Relaxed crystal structures

Zr8C6Bi5 (P2/m), relaxed in r2SCAN:
{"group": "P2/m", "cell": {"a": 5.876, "b": 3.38, "c": 18.965, "beta": 96.16}, "sites": [["C", "1a", 0, 0, 0], ["C", "1e", 0.5, 0.5, 0], ["Zr", "2m", 0.6901, 0, 0.069], ["Zr", "2n", 0.1909, 0.5, 0.0689], ["C", "2m", 0.3838, 0, 0.147], ["C", "2n", 0.884, 0.5, 0.1466], ["Zr", "2m", 0.071, 0, 0.2067], ["Zr", "2n", 0.5725, 0.5, 0.208], ["Bi", "2m", 0.7876, 0, 0.3433], ["Bi", "2n", 0.2803, 0.5, 0.342], ["Bi", "1g", 0.5, 0, 0.5]]}

Zr4C3Bi2 (P-3m1), relaxed in r2SCAN:
{"group": "P-3m1", "cell": {"a": 3.383, "c": 17.022}, "sites": [["C", "1a", 0, 0, 0], ["Zr", "2d", "1/3", "2/3", 0.0767], ["C", "2d", "1/3", "2/3", 0.8376], ["Zr", "2c", 0, 0, 0.2304], ["Bi", "2d", "1/3", "2/3", 0.3792]]}

Zr8Pb5C6 (P2/m), relaxed in r2SCAN:
{"group": "P2/m", "cell": {"a": 5.852, "b": 3.377, "c": 18.575, "beta": 95.31}, "sites": [["C", "1a", 0, 0, 0], ["C", "1e", 0.5, 0.5, 0], ["Zr", "2m", 0.6874, 0, 0.0702], ["Zr", "2n", 0.1875, 0.5, 0.0703], ["C", "2m", 0.3772, 0, 0.15], ["C", "2n", 0.878, 0.5, 0.1501], ["Zr", "2m", 0.0617, 0, 0.2115], ["Zr", "2n", 0.5628, 0.5, 0.2113], ["Pb", "2m", 0.7754, 0, 0.3536], ["Pb", "2n", 0.2703, 0.5, 0.3513], ["Pb", "1g", 0.5, 0, 0.5]]}

Zr4Pb3C3 (R-3m), relaxed in r2SCAN:
{"group": "R-3m", "cell": {"a": 3.38, "c": 57.928}, "sites": [["C", "3a", 0, 0, 0], ["Zr", "6c", 0, 0, 0.3109], ["C", "6c", 0, 0, 0.3813], ["Zr", "6c", 0, 0, 0.0674], ["Pb", "6c", 0, 0, 0.2203], ["Pb", "3b", 0, 0, 0.5]]}

Zr8Tl5C6 (P2/m), relaxed in r2SCAN:
{"group": "P2/m", "cell": {"a": 5.834, "b": 3.377, "c": 17.709, "beta": 91.86}, "sites": [["C", "1a", 0, 0, 0], ["C", "1e", 0.5, 0.5, 0], ["Zr", "2m", 0.6737, 0, 0.0733], ["Zr", "2n", 0.1741, 0.5, 0.0733], ["C", "2m", 0.3491, 0, 0.1573], ["C", "2n", 0.8493, 0.5, 0.1568], ["Zr", "2m", 0.0205, 0, 0.2202], ["Zr", "2n", 0.5227, 0.5, 0.221], ["Tl", "2m", 0.6873, 0, 0.3641], ["Tl", "2n", 0.2099, 0.5, 0.3632], ["Tl", "1c", 0, 0, 0.5]]}

Zr4Pb3C3 (R-3m), relaxed in r2SCAN:
{"group": "R-3m", "cell": {"a": 3.378, "c": 58.749}, "sites": [["Zr", "6c", 0, 0, 0.1445], ["Zr", "6c", 0, 0, 0.4334], ["Pb", "3a", 0, 0, 0], ["Pb", "6c", 0, 0, 0.0557], ["C", "3b", 0, 0, 0.5], ["C", "6c", 0, 0, 0.2139]]}

Zr8C6Sb5 (P2/m), relaxed in r2SCAN:
{"group": "P2/m", "cell": {"a": 5.841, "b": 3.345, "c": 19.068, "beta": 101.55}, "sites": [["C", "1a", 0, 0, 0], ["C", "1e", 0.5, 0.5, 0], ["Zr", "2m", 0.7128, 0, 0.0702], ["Zr", "2n", 0.2129, 0.5, 0.0704], ["C", "2m", 0.4299, 0, 0.1484], ["C", "2n", 0.9303, 0.5, 0.148], ["Zr", "2m", 0.1369, 0, 0.2111], ["Zr", "2n", 0.64, 0.5, 0.2112], ["Sb", "2m", 0.8894, 0, 0.341], ["Sb", "2n", 0.3871, 0.5, 0.3379], ["Sb", "1h", 0.5, 0.5, 0.5]]}

Zr8Hg5C6 (P2/m), relaxed in r2SCAN:
{"group": "P2/m", "cell": {"a": 5.839, "b": 3.372, "c": 16.836, "beta": 89.76}, "sites": [["C", "1a", 0, 0, 0], ["C", "1e", 0.5, 0.5, 0], ["Zr", "2m", 0.6663, 0, 0.077], ["Zr", "2n", 0.1656, 0.5, 0.077], ["C", "2m", 0.3308, 0, 0.1652], ["C", "2n", 0.8321, 0.5, 0.1657], ["Zr", "2m", -0.0021, 0, 0.2324], ["Zr", "2n", 0.4966, 0.5, 0.2315], ["Hg", "2m", 0.6549, 0, 0.3728], ["Hg", "2n", 0.1736, 0.5, 0.3707], ["Hg", "1c", 0, 0, 0.5]]}

Zr8Pb5C6 (P-6m2), relaxed in r2SCAN:
{"group": "P-6m2", "cell": {"a": 3.383, "c": 35.416}, "sites": [["Pb", "1c", "1/3", "2/3", 0], ["Zr", "2g", 0, 0, 0.0707], ["C", "2i", "2/3", "1/3", 0.1026], ["Zr", "2h", "1/3", "2/3", 0.1441], ["C", "2g", 0, 0, 0.1809], ["Zr", "2i", "2/3", "1/3", 0.2174], ["C", "2h", "1/3", "2/3", 0.2592], ["Zr", "2g", 0, 0, 0.2911], ["Pb", "2i", "2/3", "1/3", 0.3631], ["Pb", "2i", "2/3", "1/3", 0.452]]}

Zr8Pb5C6 (R3m), relaxed in r2SCAN:
{"group": "R3m", "cell": {"a": 3.384, "c": 105.767}, "sites": [["Pb", "3a", 0, 0, 0.3333], ["Zr", "3a", 0, 0, 0.0236], ["Zr", "3a", 0, 0, 0.9763], ["C", "3a", 0, 0, 0.701], ["C", "3a", 0, 0, 0.6323], ["Zr", "3a", 0, 0, 0.3815], ["Zr", "3a", 0, 0, 0.285], ["C", "3a", 0, 0, 0.0605], ["C", "3a", 0, 0, 0.9394], ["Zr", "3a", 0, 0, 0.7394], ["Zr", "3a", 0, 0, 0.5939], ["C", "3a", 0, 0, 0.42], ["C", "3a", 0, 0, 0.2466], ["Zr", "3a", 0, 0, 0.0974], ["Zr", "3a", 0, 0, 0.9025], ["Pb", "3a", 0, 0, 0.7882], ["Pb", "3a", 0, 0, 0.5451], ["Pb", "3a", 0, 0, 0.8178], ["Pb", "3a", 0, 0, 0.5154]]}
